Relaxed structures: Fm-3m YH2(111) on Fm-3m SrS(100)

14 cells of YH2(111) on 9 of SrS(100), with [2-1-1] along [011]; the film is strained by +4.2% and −4.1% in the plane and +0.1% along its normal. The learned potential PET-MAD placed the film on the substrate, for up to three pairs of terminations. DFT then relaxed up to 6 Å on each side of the interface, with the rest of the substrate held and the rest of the film rigid, and the same atoms of each slab alone.

The interface (112 H, 54 S, 54 Sr and 56 Y atoms), relaxed in r2SCAN+rVV10:
276
Lattice="-12.7808 0 0 -4.2603 -12.7808 0 0 0 43.2" pbc="T T F"
S -17.038 -12.777 7.518
S -12.777 -12.777 7.518
S -8.517 -12.777 7.518
S -12.777 -8.517 7.518
S -8.517 -8.517 7.518
S -4.257 -8.517 7.518
S -12.777 -4.257 7.518
S -8.517 -4.257 7.518
S -4.257 -4.257 7.518
Sr -14.907 -10.648 7.564
Sr -10.647 -10.648 7.564
Sr -6.387 -10.648 7.564
Sr -14.907 -6.388 7.564
Sr -10.647 -6.388 7.564
Sr -6.387 -6.388 7.564
Sr -10.647 -2.128 7.564
Sr -6.387 -2.128 7.564
Sr -2.126 -2.128 7.564
Sr -17.036 -12.777 10.506
Sr -12.776 -12.777 10.506
Sr -8.516 -12.777 10.506
S -14.908 -10.646 10.521
S -10.648 -10.646 10.521
S -6.387 -10.646 10.521
Sr -12.776 -8.517 10.506
Sr -8.516 -8.517 10.506
Sr -4.255 -8.517 10.506
S -14.908 -6.386 10.521
S -10.648 -6.386 10.521
S -6.387 -6.386 10.521
Sr -12.776 -4.256 10.506
Sr -8.516 -4.256 10.506
Sr -4.255 -4.256 10.506
S -10.648 -2.126 10.521
S -6.387 -2.126 10.521
S -2.127 -2.126 10.521
Sr -14.911 -10.651 13.528
Sr -10.651 -10.651 13.528
Sr -6.39 -10.651 13.528
S -12.781 -8.521 13.528
S -8.521 -8.521 13.528
S -4.26 -8.521 13.528
Sr -10.651 -6.39 13.528
Sr -6.39 -6.39 13.528
Sr -2.13 -6.39 13.528
S -12.781 -4.26 13.528
S -8.521 -4.26 13.528
S -4.26 -4.26 13.528
Sr -10.651 -2.13 13.528
Sr -6.39 -2.13 13.528
Sr -2.13 -2.13 13.528
S -8.521 0 13.528
S -4.26 0 13.528
S 0 0 13.528
S -14.911 -10.651 16.541
S -10.651 -10.651 16.541
S -6.39 -10.651 16.541
Sr -12.781 -8.521 16.541
Sr -8.521 -8.521 16.541
Sr -4.26 -8.521 16.541
S -10.651 -6.39 16.541
S -6.39 -6.39 16.541
S -2.13 -6.39 16.541
Sr -12.781 -4.26 16.541
Sr -8.521 -4.26 16.541
Sr -4.26 -4.26 16.541
S -10.651 -2.13 16.541
S -6.39 -2.13 16.541
S -2.13 -2.13 16.541
Sr -8.521 0 16.541
Sr -4.26 0 16.541
Sr 0 0 16.541
S -4.267 -12.771 19.544
Sr -10.659 -10.677 19.534
S -12.781 -8.53 19.484
S -8.546 -8.532 19.547
Sr -10.66 -6.397 19.525
S -12.783 -4.257 19.496
S -8.543 -4.269 19.533
Sr -10.661 -2.123 19.534
S -8.532 -0.013 19.498
Sr -14.922 -10.644 19.553
Sr -6.405 -10.648 19.574
S -4.269 -8.521 19.604
Sr -6.405 -6.402 19.589
Sr -2.142 -6.395 19.565
S -4.27 -4.274 19.598
Sr -6.4 -2.157 19.563
Sr -2.142 -2.132 19.558
S -4.275 -0.019 19.564
Sr -12.775 -8.53 22.393
Sr -12.774 -4.268 22.413
Sr -8.538 -0.009 22.423
Sr -8.576 -8.547 22.51
Sr -8.572 -4.263 22.488
Sr -4.292 -0.029 22.543
Sr -0.005 -0.013 22.503
S -10.724 -10.756 22.559
S -14.848 -10.621 22.581
S -6.452 -10.625 22.587
Sr -4.288 -8.548 22.627
S -14.817 -6.388 22.587
S -10.717 -6.404 22.56
S -6.493 -6.417 22.611
Sr -4.292 -4.282 22.609
S -6.473 -2.227 22.588
S -10.666 -2.076 22.573
S -2.086 -2.115 22.57
H -13.049 -12.091 24.869
H -12.795 -8.348 24.874
H -12.556 -4.599 24.889
H -9.021 -3 24.921
H -12.342 -0.882 24.931
H -5.467 -0.756 24.894
H -9.516 -9.952 25.006
H -5.786 -4.556 24.95
H -3.583 -10.05 25.05
H -6.182 -8.364 25.052
H -9.277 -6.487 25.079
H -6.68 -12.104 25.167
H -3.261 -6.521 25.21
H -2.885 -2.959 25.231
Y -10.861 -11.817 25.728
Y -14.101 -10.176 25.658
Y -13.815 -6.485 25.702
Y -7.185 -6.442 25.71
Y -6.902 -2.744 25.684
Y -10.08 -1.065 25.708
Y -7.509 -10.11 25.843
Y -10.563 -8.213 25.834
Y -10.307 -4.665 25.824
Y -13.479 -2.804 25.856
Y -4.6 -11.928 26.036
Y -3.611 -0.994 26.03
Y -4.256 -8.282 26.155
Y -3.943 -4.641 26.151
H -15.202 -11.934 26.436
H -11.916 -10.005 26.392
H -11.639 -6.381 26.423
H -8.129 -4.55 26.43
H -11.306 -2.776 26.421
H -7.892 -0.885 26.37
H -8.786 -11.827 26.528
H -14.857 -8.277 26.487
H -8.424 -8.191 26.486
H -5.191 -6.391 26.642
H -1.78 -4.612 26.551
H -4.886 -2.716 26.591
H -1.5 -0.944 26.617
H -5.474 -10.058 26.651
H -10.947 -11.871 27.941
H -13.977 -10.075 27.935
H -10.023 -0.934 27.933
H -7.593 -10.049 28.049
H -10.638 -8.225 27.99
H -13.675 -6.435 27.965
H -7.281 -6.401 27.991
H -10.33 -4.578 27.984
H -13.372 -2.791 28.031
H -6.983 -2.747 27.951
H -4.552 -11.921 28.149
H -4.253 -8.254 28.245
H -3.957 -4.583 28.245
H -3.652 -0.92 28.157
Y -11.865 -10.006 28.728
Y -11.565 -6.348 28.747
Y -8.181 -4.514 28.73
Y -11.248 -2.687 28.746
Y -7.891 -0.872 28.707
Y -15.186 -11.822 28.761
Y -8.827 -11.795 28.786
Y -14.872 -8.186 28.793
Y -8.492 -8.151 28.76
Y -1.796 -4.553 28.819
Y -4.892 -2.685 28.83
Y -1.513 -0.916 28.844
Y -5.489 -10.04 28.86
Y -5.197 -6.365 28.858
H -13.064 -11.783 29.517
H -9.749 -9.923 29.544
H -12.749 -8.131 29.526
H -9.433 -6.281 29.537
H -12.442 -4.476 29.537
H -9.119 -2.639 29.523
H -5.802 -0.793 29.548
H -6.711 -11.804 29.57
H -3.324 -9.971 29.569
H -6.404 -8.139 29.567
H -3.029 -6.323 29.578
H -6.102 -4.462 29.56
H -2.744 -2.674 29.577
H -12.142 -0.832 29.552
H -15.204 -11.807 31.026
H -8.814 -11.807 31.026
H -11.857 -9.981 31.026
H -5.466 -9.981 31.026
H -14.9 -8.155 31.026
H -8.509 -8.155 31.026
H -11.552 -6.329 31.026
H -5.162 -6.329 31.026
H -8.205 -4.504 31.026
H -1.815 -4.504 31.026
H -11.248 -2.678 31.026
H -4.858 -2.678 31.026
H -7.901 -0.852 31.026
H -1.51 -0.852 31.026
Y -13.076 -11.761 31.776
Y -6.686 -11.761 31.776
Y -9.729 -9.935 31.776
Y -3.339 -9.935 31.776
Y -12.772 -8.109 31.776
Y -6.382 -8.109 31.776
Y -9.425 -6.283 31.776
Y -3.034 -6.283 31.776
Y -12.468 -4.458 31.776
Y -6.077 -4.458 31.776
Y -9.12 -2.632 31.776
Y -2.73 -2.632 31.776
Y -12.164 -0.806 31.776
Y -5.773 -0.806 31.776
H -10.948 -11.714 32.545
H -4.557 -11.714 32.545
H -13.991 -9.888 32.545
H -7.6 -9.888 32.545
H -10.643 -8.063 32.545
H -4.253 -8.063 32.545
H -13.686 -6.237 32.545
H -7.296 -6.237 32.545
H -10.339 -4.411 32.545
H -3.949 -4.411 32.545
H -13.382 -2.585 32.545
H -6.992 -2.585 32.545
H -10.035 -0.759 32.545
H -3.644 -0.759 32.545
H -13.078 -11.74 34.065
H -6.688 -11.74 34.065
H -9.731 -9.915 34.065
H -3.34 -9.915 34.065
H -12.774 -8.089 34.065
H -6.383 -8.089 34.065
H -9.426 -6.263 34.065
H -3.036 -6.263 34.065
H -12.469 -4.437 34.065
H -6.079 -4.437 34.065
H -9.122 -2.611 34.065
H -2.732 -2.611 34.065
H -12.165 -0.786 34.065
H -5.775 -0.786 34.065
Y -10.947 -11.688 34.741
Y -4.557 -11.688 34.741
Y -13.99 -9.862 34.741
Y -7.6 -9.862 34.741
Y -10.643 -8.036 34.741
Y -4.253 -8.036 34.741
Y -13.686 -6.21 34.741
Y -7.295 -6.21 34.741
Y -10.339 -4.385 34.741
Y -3.948 -4.385 34.741
Y -13.382 -2.559 34.741
Y -6.991 -2.559 34.741
Y -10.034 -0.733 34.741
Y -3.644 -0.733 34.741
H -15.214 -11.656 35.676
H -8.824 -11.656 35.676
H -11.867 -9.83 35.676
H -5.476 -9.83 35.676
H -14.91 -8.004 35.676
H -8.52 -8.004 35.676
H -11.562 -6.178 35.676
H -5.172 -6.178 35.676
H -8.215 -4.352 35.676
H -1.825 -4.352 35.676
H -11.258 -2.527 35.676
H -4.868 -2.527 35.676
H -7.911 -0.701 35.676
H -1.521 -0.701 35.676

The strained slab of Fm-3m YH2(111) alone (112 H and 56 Y atoms), relaxed in r2SCAN+rVV10:
168
Lattice="-12.7808 0 0 -4.2603 -12.7808 0 0 0 24" pbc="T T F"
H -13.08 -11.984 6.649
H -6.69 -11.984 6.649
H -16.123 -10.158 6.649
H -9.733 -10.158 6.649
H -12.776 -8.332 6.649
H -6.386 -8.332 6.649
H -9.429 -6.506 6.649
H -3.038 -6.506 6.649
H -12.472 -4.68 6.649
H -6.081 -4.68 6.649
H -9.124 -2.855 6.649
H -2.734 -2.855 6.649
H -12.167 -1.029 6.649
H -5.777 -1.029 6.649
Y -10.955 -11.954 7.601
Y -4.565 -11.954 7.601
Y -13.998 -10.128 7.601
Y -7.608 -10.128 7.601
Y -10.651 -8.303 7.601
Y -4.261 -8.303 7.601
Y -13.694 -6.477 7.601
Y -7.304 -6.477 7.601
Y -10.347 -4.651 7.601
Y -3.956 -4.651 7.601
Y -13.39 -2.825 7.601
Y -6.999 -2.825 7.601
Y -10.042 -0.999 7.601
Y -3.652 -0.999 7.601
H -15.218 -11.892 8.22
H -8.828 -11.892 8.22
H -11.871 -10.066 8.22
H -5.48 -10.066 8.22
H -14.914 -8.24 8.22
H -8.524 -8.24 8.22
H -11.567 -6.414 8.22
H -5.176 -6.414 8.22
H -8.219 -4.589 8.22
H -1.829 -4.589 8.22
H -11.262 -2.763 8.22
H -4.872 -2.763 8.22
H -7.915 -0.937 8.22
H -1.524 -0.937 8.22
H -10.953 -11.906 9.758
H -4.563 -11.906 9.758
H -13.996 -10.08 9.758
H -7.606 -10.08 9.758
H -10.649 -8.255 9.758
H -4.259 -8.255 9.758
H -13.692 -6.429 9.759
H -7.302 -6.429 9.758
H -10.345 -4.603 9.758
H -3.954 -4.603 9.759
H -13.388 -2.777 9.759
H -6.997 -2.777 9.759
H -10.04 -0.951 9.758
H -3.65 -0.951 9.758
Y -15.217 -11.847 10.499
Y -8.826 -11.847 10.499
Y -11.869 -10.022 10.499
Y -5.479 -10.022 10.499
Y -14.912 -8.196 10.498
Y -8.522 -8.196 10.499
Y -11.565 -6.37 10.499
Y -5.175 -6.37 10.499
Y -8.218 -4.544 10.499
Y -1.827 -4.544 10.499
Y -11.261 -2.718 10.499
Y -4.87 -2.718 10.499
Y -7.913 -0.893 10.499
Y -1.523 -0.893 10.499
H -13.092 -11.797 11.269
H -6.702 -11.797 11.269
H -9.745 -9.971 11.269
H -3.354 -9.971 11.269
H -12.788 -8.145 11.269
H -6.397 -8.145 11.269
H -9.44 -6.319 11.269
H -3.05 -6.319 11.269
H -12.483 -4.493 11.269
H -6.093 -4.493 11.269
H -9.136 -2.667 11.269
H -2.745 -2.667 11.269
H -12.179 -0.842 11.269
H -5.789 -0.842 11.269
H -15.217 -11.829 12.74
H -8.826 -11.829 12.74
H -11.87 -10.003 12.74
H -5.479 -10.003 12.74
H -14.913 -8.177 12.74
H -8.522 -8.177 12.74
H -11.565 -6.351 12.74
H -5.175 -6.351 12.74
H -8.218 -4.526 12.74
H -1.828 -4.526 12.74
H -11.261 -2.7 12.74
H -4.87 -2.7 12.74
H -7.914 -0.874 12.74
H -1.523 -0.874 12.74
Y -13.089 -11.783 13.491
Y -6.699 -11.783 13.491
Y -9.742 -9.957 13.491
Y -3.352 -9.957 13.491
Y -12.785 -8.131 13.491
Y -6.395 -8.131 13.491
Y -9.438 -6.305 13.491
Y -3.047 -6.305 13.491
Y -12.481 -4.48 13.491
Y -6.09 -4.48 13.491
Y -9.133 -2.654 13.491
Y -2.743 -2.654 13.491
Y -12.176 -0.828 13.491
Y -5.786 -0.828 13.491
H -10.961 -11.736 14.26
H -4.57 -11.736 14.26
H -14.004 -9.91 14.26
H -7.613 -9.91 14.26
H -10.656 -8.085 14.26
H -4.266 -8.085 14.26
H -13.699 -6.259 14.26
H -7.309 -6.259 14.26
H -10.352 -4.433 14.26
H -3.962 -4.433 14.26
H -13.395 -2.607 14.26
H -7.005 -2.607 14.26
H -10.048 -0.781 14.26
H -3.657 -0.781 14.26
H -13.091 -11.762 15.779
H -6.701 -11.762 15.779
H -9.744 -9.937 15.779
H -3.353 -9.937 15.779
H -12.787 -8.111 15.779
H -6.396 -8.111 15.779
H -9.439 -6.285 15.779
H -3.049 -6.285 15.779
H -12.482 -4.459 15.779
H -6.092 -4.459 15.779
H -9.135 -2.633 15.779
H -2.745 -2.633 15.779
H -12.178 -0.807 15.779
H -5.788 -0.807 15.779
Y -10.96 -11.71 16.455
Y -4.57 -11.71 16.455
Y -14.003 -9.884 16.455
Y -7.613 -9.884 16.455
Y -10.656 -8.058 16.455
Y -4.265 -8.058 16.455
Y -13.699 -6.232 16.455
Y -7.308 -6.232 16.455
Y -10.351 -4.407 16.455
Y -3.961 -4.407 16.455
Y -13.395 -2.581 16.455
Y -7.004 -2.581 16.455
Y -10.047 -0.755 16.455
Y -3.657 -0.755 16.455
H -15.227 -11.678 17.39
H -8.837 -11.678 17.39
H -11.88 -9.852 17.39
H -5.489 -9.852 17.39
H -14.923 -8.026 17.39
H -8.532 -8.026 17.39
H -11.575 -6.2 17.39
H -5.185 -6.2 17.39
H -8.228 -4.374 17.39
H -1.838 -4.374 17.39
H -11.271 -2.549 17.39
H -4.881 -2.549 17.39
H -7.924 -0.723 17.39
H -1.533 -0.723 17.39
